Relaxed surfaces of NdScGe (I4/mmm)

Miller indices refer to the conventional cell with roughly a = 4.3 Å, c = 16.0 Å. A slab's termination, or an adsorbate's site, needn't be the most stable one. Unless it was free, the lattice is the bulk crystal's, which may come from another functional.

A (001) slab (4 Ge, 4 Nd and 4 Sc atoms, net moment 3.7 μB), relaxed in r2SCAN:
12
Lattice="4.3159 0 0 0 4.3159 0 0 0 29.1956" pbc="T T F"
Nd 0 0 7.868
Ge 2.158 2.158 8.617
Sc 2.158 0 10.602
Sc 0 2.158 10.602
Ge 2.158 2.158 12.539
Nd 0 0 13.454
Nd 2.158 2.158 15.742
Ge 0 0 16.657
Sc 2.158 0 18.594
Sc 0 2.158 18.594
Ge 0 0 20.579
Nd 2.158 2.158 21.328
